Relaxed point defects in Ca2Bi10O17 (P1)

Each is one defect in a periodic cell, named by the atoms that it adds and removes. Nearby atoms may have rearranged, and its site needn't be the most stable one. Unless it was free, the lattice is the bulk crystal's, which may come from another functional.

One interstitial Cu atom (Bi30Ca6CuO51, charge +1), loosely relaxed in r2SCAN+rVV10:
88
Lattice="9.9387 -5.7323 0.0359 2.6746 6.1172 9.3609 0.6345 -8.1273 9.5864" pbc="T T T"
O 7.081 -4.177 0.798
O 1.792 -1.276 0.911
O 9.756 -5.042 2.271
Bi 7.626 -4.24 2.814
Bi 1.567 -1.033 3.019
Bi 3.673 -4.17 3.161
Bi 5.391 -0.933 3.28
O 5.916 -2.942 3.42
O 3.493 -1.644 3.839
Bi 7.865 -2.483 5.861
O 8.985 -8.007 6.116
Bi 5.569 -6.064 6.12
O 6.11 -1.299 6.078
O 1.315 -1.14 6.056
O 8.523 -0.217 6.052
Bi 2.951 0.427 6.084
Bi 0.851 -3.41 6.153
O 6.419 -4 6.524
O 4.062 2.529 6.503
Bi 6.772 0.945 6.56
Bi 2.208 3.705 6.568
Bi 7.327 -9.255 6.72
Bi 9.49 -5.772 6.703
Bi 4.534 -2.689 6.709
Bi 2.23 -6.721 6.77
O 11.283 -4.324 7.14
O 3.905 -5.247 7.211
O 6.768 -7.042 7.488
O 3.732 -0.698 7.611
Cu 9.722 -1.098 7.744
O 8.579 -2.598 7.881
O 1.343 -3.573 8.209
O 6.483 0.735 8.586
O 2.563 3.756 8.61
O 7.807 -9.435 8.717
O 9.469 -6.141 8.709
O 5.076 -2.807 8.697
O 1.983 -6.948 8.794
Ca 3.514 -4.324 9.437
Bi 7.149 -3.676 9.403
Bi 4.719 2.836 9.392
Ca 6.131 -10.82 9.465
Ca 10.994 -3.466 9.536
Ca 12.274 0.153 9.492
Bi 9.863 -10.442 9.604
Ca 7.619 -7.333 9.637
Ca 4.861 -0.699 9.635
Bi 11.388 -6.991 9.749
Bi 3.985 -7.807 9.863
Bi 8.509 0.03 9.851
O 2.772 0.717 10.134
O 5.197 -5.787 10.236
O 7.013 -1.717 10.35
O 9.702 -8.452 10.425
O 9.042 -3.929 10.467
O 10.385 -1.038 10.561
O 6.579 2.655 10.62
O 1.794 -4.834 10.718
O 5.839 -8.826 10.762
O 3.265 -2.251 10.757
O 7.807 -6.499 11.794
O 10.705 -6.388 11.814
O 3.36 -7.311 11.93
O 5.158 0.127 11.859
O 6.724 -3.904 11.978
O 11.205 -3.447 12.018
O 8.012 0.286 11.958
O 4.165 2.733 12.097
O 9.374 -10.556 12.164
Bi 3.002 0.91 12.21
Bi 5.63 -5.73 12.289
Bi 9.036 -4.72 12.345
Bi 9.527 -8.195 12.534
Bi 6.86 -1.606 12.483
Bi 1.686 -5.682 12.561
Bi 10.708 -1.51 12.584
O 3.846 -4.508 12.794
Bi 3.396 -2.484 12.836
O 8.84 -2.262 13.182
O 11.414 -8.885 13.382
Bi 10.81 -6.621 15.583
Bi 6.218 -3.895 15.653
O 4.364 -2.86 15.739
O 11.789 -4.555 15.835
O 6.714 -1.704 15.754
O 9.146 -5.754 16.593
O 11.613 -7.808 17.123
O 6.728 -4.082 17.696

One interstitial Cu atom (Bi30Ca6CuO51, charge +3), loosely relaxed in r2SCAN+rVV10:
88
Lattice="9.9387 -5.7323 0.0359 2.6746 6.1172 9.3609 0.6345 -8.1273 9.5864" pbc="T T T"
O 7.054 -4.223 0.812
O 1.681 -1.289 0.791
O 9.713 -5.032 2.191
Bi 7.591 -4.247 2.828
Bi 1.51 -1.073 2.929
Bi 3.651 -4.167 3.175
Bi 5.369 -0.978 3.269
O 5.841 -2.997 3.408
O 3.437 -1.665 3.766
Bi 7.995 -2.538 5.927
O 1.369 -1.167 5.972
Bi 3.05 0.257 6.03
Bi 5.615 -6.066 6.116
O 9.04 -7.996 6.167
Bi 0.885 -3.41 6.155
O 6.274 -1.333 6.214
Bi 2.334 3.518 6.159
O 8.712 -0.305 6.456
Bi 9.55 -5.794 6.646
O 6.593 -4.039 6.611
Bi 6.831 0.891 6.636
O 4.146 2.493 6.625
Bi 7.326 -9.155 6.747
Bi 4.656 -2.757 6.715
Bi 2.261 -6.769 6.757
O 11.393 -4.349 6.941
O 3.925 -5.218 7.134
O 6.814 -7.025 7.508
Cu 10.053 -0.966 7.556
O 3.719 -0.845 7.622
O 9.029 -2.507 7.825
O 1.328 -3.572 8.206
O 11.626 -1.738 8.207
O 6.338 0.843 8.617
O 7.824 -9.409 8.728
O 9.583 -5.977 8.687
O 5.059 -2.905 8.733
O 2.023 -6.87 8.792
Ca 10.774 -3.617 9.28
Ca 3.433 -4.398 9.369
Ca 12.268 0.202 9.422
Bi 4.831 2.756 9.404
Ca 6.182 -10.824 9.473
Bi 9.841 -10.43 9.6
Ca 4.851 -0.775 9.631
Ca 7.661 -7.304 9.658
Bi 11.403 -7.024 9.744
Bi 6.985 -3.804 9.66
Bi 3.972 -7.856 9.825
Bi 8.521 -0.025 9.875
O 2.708 0.698 10.081
O 5.193 -5.771 10.217
O 9.673 -8.44 10.447
O 6.989 -1.725 10.357
O 10.35 -1.049 10.548
O 8.992 -3.939 10.561
O 6.572 2.691 10.621
O 1.769 -4.783 10.749
O 5.85 -8.822 10.768
O 3.267 -2.296 10.761
O 7.783 -6.477 11.822
O 10.681 -6.394 11.826
O 6.511 -3.861 11.846
O 5.169 0.126 11.792
O 3.32 -7.336 11.88
O 8.007 0.284 11.944
O 4.159 2.708 12.003
O 11.166 -3.5 12.102
O 9.327 -10.551 12.162
Bi 2.99 0.886 12.158
Bi 5.582 -5.763 12.286
Bi 9.127 -4.771 12.409
Bi 1.629 -5.743 12.53
Bi 6.827 -1.572 12.485
Bi 9.512 -8.224 12.552
Bi 10.666 -1.536 12.572
Bi 3.391 -2.516 12.828
O 3.827 -4.557 12.995
O 8.797 -2.275 13.183
O 11.396 -8.864 13.413
Bi 10.783 -6.409 15.476
Bi 6.314 -3.883 15.715
O 6.787 -1.707 15.839
O 11.799 -4.536 15.855
O 4.429 -2.92 15.862
O 9.102 -5.681 16.549
O 11.63 -7.507 17.058
O 6.794 -4.084 17.749

One interstitial Cu atom (Bi30Ca6CuO51, charge -1), loosely relaxed in r2SCAN+rVV10:
88
Lattice="9.9387 -5.7323 0.0359 2.6746 6.1172 9.3609 0.6345 -8.1273 9.5864" pbc="T T T"
O 7.11 -4.229 0.794
O 1.754 -1.208 0.919
O 9.792 -5.097 2.354
Bi 7.505 -4.346 2.849
Bi 1.575 -0.923 3.047
Bi 3.656 -4.182 3.095
Bi 5.533 -1.03 3.253
O 5.763 -3.152 3.403
O 3.547 -1.637 3.794
Bi 3.545 0.662 5.278
O 8.9 -8.087 5.935
O 6.362 -1.396 6.022
Bi 5.57 -6.101 6.147
Bi 0.829 -3.375 6.148
Bi 8.205 -2.447 6.133
O 8.637 -0.25 6.193
O 3.932 2.655 6.269
O 1.384 -1.302 6.472
O 6.543 -4.03 6.617
Bi 4.702 -2.688 6.577
Bi 6.788 0.826 6.628
Bi 2.076 3.881 6.637
Bi 7.315 -9.361 6.684
Bi 9.665 -5.748 6.741
O 3.871 -5.205 7.12
O 4.193 -0.344 7.204
O 10.991 -4.193 7.502
O 6.52 -7.263 7.561
Cu 2.632 0.556 7.736
O 1.275 -3.653 8.218
O 8.517 -2.461 8.218
O 4.972 -2.77 8.624
O 2.555 3.81 8.643
O 7.78 -9.49 8.7
O 9.272 -6.286 8.685
O 6.605 0.657 8.682
O 2.023 -6.874 8.791
Bi 7.109 -3.702 9.348
Ca 6.105 -10.925 9.431
Ca 3.399 -4.337 9.383
Bi 9.782 -10.499 9.479
Ca 12.263 0.218 9.528
Bi 4.629 2.903 9.461
Ca 10.834 -3.27 9.637
Ca 4.85 -0.704 9.571
Ca 7.512 -7.405 9.651
Bi 8.579 -0.183 9.683
Bi 4 -7.828 9.815
Bi 11.185 -7.044 9.774
O 2.648 0.705 10.04
O 5.159 -5.772 10.149
O 6.964 -1.767 10.349
O 9.561 -8.564 10.488
O 8.947 -4.048 10.508
O 10.455 -1.105 10.611
O 6.506 2.776 10.609
O 5.826 -8.827 10.744
O 1.657 -4.829 10.729
O 3.19 -2.247 10.704
O 5.099 0.112 11.738
O 7.742 -6.54 11.825
O 10.619 -6.444 11.823
O 7.963 0.289 11.777
O 3.397 -7.3 11.892
O 4.054 2.736 11.938
O 11.117 -3.512 12.11
Bi 2.97 0.887 12.141
Bi 5.567 -5.735 12.227
O 6.72 -3.894 12.205
Bi 8.93 -4.749 12.416
O 9.275 -10.627 12.51
Bi 6.863 -1.561 12.474
Bi 9.461 -8.245 12.597
Bi 1.581 -5.632 12.605
O 3.805 -4.482 12.715
Bi 10.767 -1.541 12.672
Bi 3.369 -2.468 12.776
O 8.84 -2.201 13.202
O 11.401 -8.893 13.386
Bi 10.842 -6.689 15.618
Bi 6.184 -3.888 15.609
O 6.628 -1.65 15.581
O 4.337 -2.837 15.732
O 11.817 -4.607 15.946
Bi 4.831 -0.59 16.105
O 9.184 -5.798 16.638
O 11.893 -7.737 17.053
O 6.661 -4.101 17.662

One interstitial Cu atom (Bi30Ca6CuO51, atomic moments summing to 0.8 μB), loosely relaxed in r2SCAN+rVV10:
88
Lattice="9.9387 -5.7323 0.0359 2.6746 6.1172 9.3609 0.6345 -8.1273 9.5864" pbc="T T T"
O 7.15 -4.237 0.778
O 1.742 -1.22 0.898
O 9.771 -5.097 2.358
Bi 7.533 -4.351 2.84
Bi 1.565 -0.975 3.009
Bi 3.648 -4.225 3.066
Bi 5.484 -1.053 3.238
O 5.771 -3.125 3.319
O 3.524 -1.595 3.856
Bi 3.453 0.66 5.445
O 8.93 -8.07 5.959
O 6.356 -1.382 6.047
Bi 5.585 -6.115 6.14
Bi 0.87 -3.345 6.131
Bi 8.206 -2.436 6.125
O 8.658 -0.236 6.175
O 3.928 2.658 6.294
O 1.402 -1.222 6.38
O 6.543 -4.03 6.584
Bi 4.72 -2.729 6.578
Bi 6.836 0.853 6.617
Bi 2.062 3.936 6.636
Bi 7.332 -9.35 6.689
Bi 2.175 -6.696 6.741
Bi 9.625 -5.736 6.731
O 3.898 -5.206 7.124
O 4.148 -0.313 7.267
O 10.965 -4.181 7.482
O 6.537 -7.262 7.563
Cu 2.572 0.576 7.848
O 1.286 -3.599 8.216
O 8.511 -2.465 8.218
O 4.982 -2.781 8.622
O 2.539 3.823 8.637
O 7.783 -9.492 8.706
O 9.29 -6.321 8.675
O 6.622 0.68 8.662
O 2.049 -6.88 8.788
Bi 7.107 -3.713 9.338
Ca 6.111 -10.935 9.445
Bi 9.78 -10.496 9.435
Ca 3.41 -4.34 9.411
Bi 4.629 2.902 9.417
Ca 12.255 0.231 9.526
Ca 10.799 -3.252 9.625
Ca 4.871 -0.714 9.564
Ca 7.512 -7.407 9.666
Bi 8.582 -0.188 9.689
Bi 3.999 -7.822 9.827
Bi 11.169 -7.083 9.786
O 2.644 0.72 9.985
O 5.159 -5.792 10.206
O 6.961 -1.785 10.351
O 9.558 -8.581 10.493
O 8.927 -4.062 10.51
O 10.446 -1.101 10.613
O 6.481 2.78 10.601
O 5.84 -8.865 10.74
O 1.643 -4.837 10.726
O 3.202 -2.25 10.702
O 5.09 0.121 11.721
O 7.728 -6.548 11.847
O 10.619 -6.458 11.831
O 7.95 0.284 11.776
O 3.378 -7.327 11.907
O 4.054 2.737 11.946
O 11.11 -3.513 12.077
Bi 2.953 0.893 12.096
Bi 5.569 -5.754 12.272
O 6.708 -3.917 12.255
Bi 8.931 -4.765 12.418
Bi 6.863 -1.588 12.478
O 9.285 -10.63 12.561
Bi 9.474 -8.265 12.609
Bi 1.589 -5.642 12.597
O 3.799 -4.5 12.696
Bi 10.753 -1.551 12.663
Bi 3.384 -2.479 12.773
O 8.833 -2.214 13.207
O 11.411 -8.896 13.385
Bi 10.873 -6.66 15.602
Bi 6.19 -3.878 15.604
O 6.638 -1.65 15.561
O 4.342 -2.828 15.711
O 11.854 -4.59 15.961
O 9.201 -5.791 16.625
O 11.913 -7.728 17.033
O 6.668 -4.085 17.657

One interstitial Cu atom (Bi30Ca6CuO51, charge +2, atomic moments summing to 0.9 μB), loosely relaxed in r2SCAN+rVV10:
88
Lattice="9.9387 -5.7323 0.0359 2.6746 6.1172 9.3609 0.6345 -8.1273 9.5864" pbc="T T T"
O 7.054 -4.194 0.838
O 1.696 -1.3 0.8
O 9.719 -5.033 2.213
Bi 7.602 -4.228 2.85
Bi 1.511 -1.069 2.929
Bi 3.65 -4.171 3.164
Bi 5.374 -0.973 3.279
O 5.83 -2.995 3.391
O 3.441 -1.658 3.771
O 1.342 -1.152 5.943
Bi 8.014 -2.503 6.003
Bi 3.027 0.264 6.048
Bi 5.605 -6.072 6.103
Bi 0.867 -3.412 6.145
O 9.024 -7.99 6.156
O 6.245 -1.335 6.222
Bi 2.297 3.547 6.241
O 8.679 -0.289 6.445
Bi 9.52 -5.797 6.642
O 6.55 -4.047 6.568
Bi 6.841 0.896 6.603
O 4.125 2.506 6.623
Bi 7.324 -9.186 6.727
Bi 4.645 -2.773 6.704
Bi 2.249 -6.771 6.768
O 11.355 -4.35 6.944
O 3.916 -5.223 7.131
O 6.809 -7.024 7.49
O 3.658 -0.856 7.644
Cu 10.035 -0.975 7.684
O 8.88 -2.579 7.947
O 1.323 -3.578 8.197
O 11.74 -1.792 8.29
O 6.333 0.838 8.591
O 7.821 -9.415 8.713
O 9.562 -5.992 8.683
O 5.084 -2.903 8.717
O 2.051 -6.877 8.808
Ca 10.791 -3.628 9.27
Ca 3.462 -4.397 9.374
Ca 12.287 0.189 9.434
Bi 4.817 2.749 9.386
Ca 6.176 -10.819 9.471
Bi 9.841 -10.436 9.601
Ca 7.653 -7.308 9.637
Bi 7.092 -3.748 9.579
Ca 4.862 -0.777 9.613
Bi 11.405 -7.023 9.731
Bi 3.985 -7.856 9.826
Bi 8.523 0.014 9.878
O 2.704 0.698 10.081
O 5.187 -5.809 10.198
O 7.012 -1.707 10.342
O 9.671 -8.443 10.439
O 9.034 -3.911 10.576
O 10.339 -1.032 10.556
O 6.567 2.678 10.608
O 1.773 -4.789 10.733
O 3.27 -2.283 10.744
O 5.868 -8.828 10.778
O 7.8 -6.471 11.789
O 10.685 -6.391 11.821
O 6.559 -3.86 11.83
O 5.172 0.116 11.785
O 3.321 -7.343 11.88
O 8.004 0.286 11.954
O 4.157 2.7 12.016
O 11.176 -3.498 12.149
O 9.335 -10.543 12.157
Bi 2.991 0.88 12.158
Bi 5.615 -5.746 12.253
Bi 9.126 -4.768 12.411
Bi 9.512 -8.218 12.543
Bi 1.654 -5.725 12.532
Bi 6.831 -1.589 12.474
Bi 10.668 -1.528 12.576
Bi 3.396 -2.521 12.813
O 3.83 -4.556 12.906
O 8.802 -2.267 13.194
O 11.401 -8.88 13.373
Bi 10.808 -6.466 15.531
Bi 6.291 -3.894 15.698
O 11.785 -4.515 15.811
O 4.417 -2.908 15.826
O 6.769 -1.714 15.829
O 9.114 -5.68 16.562
O 11.676 -7.449 17.127
O 6.783 -4.096 17.732

One interstitial P atom (Bi30Ca6O51P, charge -3), loosely relaxed in r2SCAN+rVV10:
88
Lattice="9.9387 -5.7323 0.0359 2.6746 6.1172 9.3609 0.6345 -8.1273 9.5864" pbc="T T T"
O 7.118 -4.228 0.83
O 1.794 -1.212 0.837
O 9.728 -5.017 2.28
Bi 7.512 -4.269 2.882
Bi 3.585 -4.128 3.055
Bi 1.545 -0.859 3.063
O 3.468 -1.857 3.243
Bi 5.368 -0.988 3.316
O 5.759 -3.088 3.437
Bi 3.182 1.025 4.995
O 2.165 -1.948 5.847
O 9.214 -8.096 6.109
Bi 5.643 -6.088 6.118
Bi 0.847 -3.767 6.056
O 6.334 -1.402 6.115
O 8.667 -0.245 6.146
Bi 8.343 -2.421 6.235
Bi 6.77 0.785 6.512
Bi 4.826 -2.894 6.647
Bi 2.289 3.771 6.563
Bi 7.42 -9.206 6.664
O 6.663 -4.126 6.722
P 2.301 -0.648 6.714
Bi 9.627 -5.602 6.802
O 4.344 2.831 6.929
O 10.427 -3.571 7.01
O 3.953 -5.198 7.183
O 6.882 -7.117 7.41
O 3.255 -0.948 7.888
O 1.272 -3.644 8.115
O 8.429 -2.255 8.347
O 6.376 0.43 8.475
O 7.729 -9.351 8.698
O 1.999 -7.08 8.721
O 5.109 -2.84 8.707
O 2.459 3.745 8.663
O 9.177 -5.629 8.845
Bi 4.613 2.903 9.296
Bi 9.728 -10.405 9.402
Bi 7.173 -3.727 9.412
Ca 10.592 -3.258 9.381
Ca 6.16 -10.856 9.51
Ca 12.194 0.17 9.505
Ca 3.514 -4.3 9.557
Bi 3.962 -7.928 9.735
Ca 7.487 -7.266 9.687
Ca 4.811 -0.772 9.65
Bi 8.433 -0.141 9.788
Bi 11.156 -6.821 9.854
O 5.516 -5.679 10.088
O 2.376 0.857 10.132
O 6.595 2.34 10.44
O 9.507 -8.474 10.467
O 6.875 -1.788 10.513
O 1.598 -4.81 10.554
O 10.359 -1.165 10.582
O 3.031 -2.057 10.654
O 5.887 -8.799 10.787
O 8.935 -3.748 10.846
O 3.311 -7.2 11.686
O 5.016 -0.04 11.841
O 7.775 -6.451 11.895
O 10.588 -6.385 11.917
O 8.03 0.219 11.917
O 3.865 -4.34 12.029
O 4.076 2.631 11.953
Bi 5.604 -5.709 12.194
Bi 2.911 0.89 12.183
Bi 1.584 -5.614 12.439
O 9.274 -10.564 12.466
Bi 9.445 -8.236 12.59
Bi 8.948 -4.687 12.641
O 11.13 -3.495 12.643
Bi 6.847 -1.532 12.615
O 6.715 -3.891 12.661
Bi 3.396 -2.447 12.706
Bi 10.721 -1.463 12.663
O 11.434 -8.881 13.314
O 8.85 -2.096 13.453
O 4.582 -2.849 15.409
Bi 10.815 -6.689 15.641
Bi 6.444 -3.907 15.719
O 6.854 -1.67 15.924
O 11.792 -4.676 16.115
Bi 4.951 -0.708 16.078
O 9.142 -5.86 16.722
O 11.972 -7.742 16.973
O 6.855 -3.941 17.844

One interstitial P atom (Bi30Ca6O51P, charge -1), loosely relaxed in r2SCAN+rVV10:
88
Lattice="9.9387 -5.7323 0.0359 2.6746 6.1172 9.3609 0.6345 -8.1273 9.5864" pbc="T T T"
O 7.134 -4.302 0.755
O 1.709 -1.247 0.853
O 9.764 -5.095 2.286
Bi 7.553 -4.297 2.804
Bi 1.554 -0.922 2.981
Bi 3.649 -4.231 3.057
O 5.746 -3.121 3.304
Bi 5.495 -1.03 3.273
O 3.508 -1.512 3.836
Bi 3.574 0.911 5.18
O 9.067 -8.085 6.063
Bi 5.556 -6.14 6.114
Bi 0.904 -3.449 6.205
Bi 8.438 -2.434 6.248
O 6.413 -1.337 6.16
O 4.053 2.737 6.436
O 1.297 -1.047 6.46
Bi 2.181 3.969 6.478
O 6.833 -4.168 6.6
Bi 4.933 -2.855 6.586
O 8.814 -0.2 6.553
Bi 6.863 0.798 6.583
Bi 7.42 -9.388 6.665
Bi 9.145 -5.757 6.697
O 10.228 -3.792 6.813
O 3.903 -5.166 7.133
P 2.45 -0.215 7.25
O 6.85 -7.108 7.4
O 3.472 -1.318 7.744
O 1.27 -3.566 8.261
O 8.484 -2.376 8.372
O 2.43 3.775 8.523
O 5.261 -2.924 8.647
O 6.397 0.601 8.577
O 7.784 -9.448 8.697
O 2.017 -6.931 8.821
O 9.237 -5.906 8.76
Ca 10.678 -3.429 9.171
Ca 3.444 -4.259 9.329
Bi 4.595 2.852 9.412
Ca 6.144 -10.907 9.472
Bi 7.214 -3.777 9.505
Ca 12.193 0.17 9.486
Bi 9.805 -10.437 9.611
Ca 7.516 -7.37 9.635
Ca 4.873 -0.847 9.616
Bi 3.966 -7.849 9.749
Bi 8.508 -0.261 9.713
Bi 11.207 -6.861 9.857
O 5.176 -5.796 10.054
O 2.465 0.831 10.214
O 6.949 -1.786 10.446
O 9.543 -8.458 10.489
O 10.386 -1.223 10.547
O 6.47 2.704 10.555
O 1.741 -4.768 10.692
O 9.117 -3.84 10.723
O 3.169 -2.182 10.666
O 5.845 -8.821 10.773
O 5.094 0.103 11.74
O 3.316 -7.273 11.758
O 7.774 -6.505 11.781
O 7.935 0.264 11.859
O 10.616 -6.41 11.959
O 4.027 2.764 11.951
Bi 5.569 -5.747 12.141
O 9.263 -10.573 12.2
O 6.705 -3.888 12.153
Bi 2.936 0.942 12.248
Bi 1.664 -5.652 12.545
Bi 8.958 -4.746 12.53
Bi 6.811 -1.572 12.542
Bi 9.437 -8.237 12.59
Bi 10.679 -1.543 12.635
O 3.811 -4.463 12.655
O 11.086 -3.569 12.707
Bi 3.342 -2.452 12.748
O 8.774 -2.129 13.344
O 11.38 -8.895 13.363
O 4.501 -2.815 15.524
Bi 10.867 -6.659 15.584
Bi 6.336 -3.901 15.644
O 11.937 -4.601 15.898
O 6.759 -1.68 15.929
Bi 4.832 -0.661 16.14
O 9.284 -5.674 16.648
O 12.231 -7.594 16.839
O 6.694 -4.135 17.706

One interstitial P atom (Bi30Ca6O51P, charge +1), loosely relaxed in r2SCAN+rVV10:
88
Lattice="9.9387 -5.7323 0.0359 2.6746 6.1172 9.3609 0.6345 -8.1273 9.5864" pbc="T T T"
O 7.159 -4.373 0.75
O 1.667 -1.247 0.874
O 9.797 -5.073 2.308
Bi 7.561 -4.326 2.819
Bi 3.59 -4.287 3.021
Bi 1.518 -0.949 2.998
O 5.724 -3.187 3.243
Bi 5.491 -1.122 3.197
O 3.512 -1.464 3.939
Bi 3.904 0.625 5.534
P 1.273 0.453 5.944
Bi 5.273 -6.07 6.067
O 6.605 -1.418 6.079
O 8.942 -8.031 6.178
Bi 0.88 -3.271 6.232
Bi 8.41 -2.507 6.176
O 4.026 2.709 6.32
O 8.967 -0.285 6.389
O 6.739 -4.168 6.53
Bi 2.203 4.001 6.454
Bi 7.377 -9.538 6.61
Bi 4.87 -2.67 6.613
Bi 7.093 0.783 6.606
O 1.267 -0.924 6.747
Bi 8.504 -5.943 6.824
O 10.985 -4.103 6.999
O 3.748 -5.107 7.165
O 4.272 -0.54 7.245
O 6.678 -7.02 7.344
O 1.213 -3.47 8.265
O 8.644 -2.597 8.255
O 2.485 3.868 8.488
O 7.638 -9.47 8.641
O 5.151 -2.85 8.646
O 6.802 0.698 8.647
O 8.91 -5.91 8.839
O 1.997 -6.982 8.862
Ca 10.741 -3.287 9.291
Ca 6.079 -11.033 9.445
Ca 3.478 -4.285 9.444
Bi 4.534 2.874 9.435
Bi 9.728 -10.401 9.534
Bi 7.239 -3.809 9.519
Ca 4.922 -0.716 9.464
Ca 12.18 0.211 9.514
Ca 7.342 -7.438 9.704
Bi 11.093 -6.808 9.695
Bi 8.62 -0.284 9.744
Bi 3.923 -7.901 9.775
O 5.283 -5.94 10.115
O 2.383 0.901 10.075
O 9.485 -8.447 10.435
O 6.984 -1.781 10.362
O 3.035 -2.031 10.477
O 1.623 -4.804 10.61
O 10.547 -1.276 10.647
O 6.403 2.761 10.58
O 5.799 -8.967 10.734
O 9.098 -3.849 10.711
O 5.08 0.106 11.626
O 7.699 -6.557 11.849
O 10.558 -6.383 11.848
O 7.947 0.251 11.804
O 3.31 -7.309 11.869
O 3.981 2.721 11.889
O 3.806 -4.397 12.059
O 6.711 -3.918 12.103
Bi 2.871 0.904 12.124
O 9.266 -10.596 12.244
Bi 5.548 -5.746 12.2
Bi 9.46 -8.203 12.539
Bi 1.64 -5.641 12.469
Bi 8.935 -4.761 12.522
Bi 3.374 -2.431 12.524
Bi 6.815 -1.596 12.459
Bi 10.687 -1.569 12.727
O 11.08 -3.605 12.793
O 11.447 -8.845 13.257
O 8.743 -2.176 13.298
O 4.484 -2.837 15.412
Bi 11.012 -6.682 15.453
Bi 6.338 -3.869 15.645
O 11.966 -4.548 15.841
O 6.673 -1.663 16.007
Bi 4.691 -0.683 16.186
O 9.402 -5.742 16.54
O 12.333 -7.518 16.801
O 6.657 -4.134 17.703

One interstitial P atom (Bi30Ca6O51P, charge +3), loosely relaxed in r2SCAN+rVV10:
88
Lattice="9.9387 -5.7323 0.0359 2.6746 6.1172 9.3609 0.6345 -8.1273 9.5864" pbc="T T T"
O 7.113 -4.361 0.68
O 1.799 -1.207 0.799
O 9.754 -5.136 2.28
Bi 7.533 -4.351 2.726
Bi 1.58 -1.049 2.936
Bi 3.782 -4.239 2.997
O 5.868 -2.971 3.079
Bi 5.336 -0.967 3.153
O 3.477 -1.666 3.832
Bi 8.05 -2.408 5.883
O 6.205 -1.326 5.876
O 8.408 -0.135 5.918
Bi 2.664 0.475 6.031
O 3.385 2.867 5.962
O 9.189 -8.035 6.078
Bi 5.639 -6.025 6.059
Bi 1.102 -3.329 6.208
O 6.404 -3.918 6.271
Bi 4.605 -2.658 6.523
O 9.535 -10.736 6.561
Bi 7.691 -9.624 6.626
Bi 6.437 0.777 6.556
Bi 2.235 -6.61 6.683
O 1.448 -1.164 6.737
Bi 9.299 -5.944 6.883
Bi 11.283 -2.01 6.926
O 3.929 -5.198 7.132
O 4.254 -0.112 7.235
O 11.151 -4.248 7.296
O 7.017 -6.693 7.443
O 8.606 -2.56 7.931
O 10.575 0.075 7.853
O 1.478 -3.596 8.276
O 5.082 -2.712 8.513
O 1.829 -6.954 8.643
O 6.664 0.598 8.567
O 2.424 3.698 8.622
O 7.879 -9.479 8.664
O 9.405 -6.135 8.916
Bi 7.178 -3.704 9.232
Bi 4.7 2.899 9.336
Ca 6.176 -10.905 9.402
Ca 3.59 -4.265 9.401
Bi 9.97 -10.529 9.515
Ca 12.229 0.118 9.484
Ca 7.574 -7.406 9.619
Ca 4.872 -0.68 9.576
Bi 8.71 -0.213 9.586
Bi 11.349 -7.092 9.722
Ca 10.926 -3.535 9.731
Bi 3.948 -7.759 9.82
O 2.71 0.658 10.175
O 5.317 -5.601 10.279
O 6.89 -1.884 10.334
O 9.715 -8.552 10.407
O 6.528 2.695 10.49
O 5.767 -8.792 10.627
O 8.884 -3.92 10.591
O 10.471 -1.183 10.608
O 1.902 -4.973 10.691
O 3.324 -2.359 10.728
O 7.765 -6.535 11.821
O 5.165 0.129 11.762
O 8.009 0.247 11.801
O 4.144 2.816 11.786
O 3.403 -7.365 11.892
O 10.934 -6.75 11.966
O 9.405 -10.711 12.134
O 11.157 -3.484 12.163
Bi 3.077 1.033 12.208
Bi 5.756 -5.799 12.305
Bi 6.842 -1.567 12.409
Bi 9.46 -8.364 12.519
Bi 1.573 -5.77 12.531
Bi 8.965 -4.666 12.495
O 6.863 -4.011 12.684
Bi 10.692 -1.518 12.667
Bi 2.945 -2.109 12.754
O 8.813 -2.29 13.208
O 11.327 -9.153 13.349
O 4.189 -4.018 13.357
P 4.516 -3.965 14.872
Bi 7.062 -3.74 15.544
O 3.763 -2.774 15.509
Bi 10.745 -6.926 15.747
O 6.717 -1.664 15.784
O 9.321 -5.613 16.526
O 6.758 -4.099 17.622
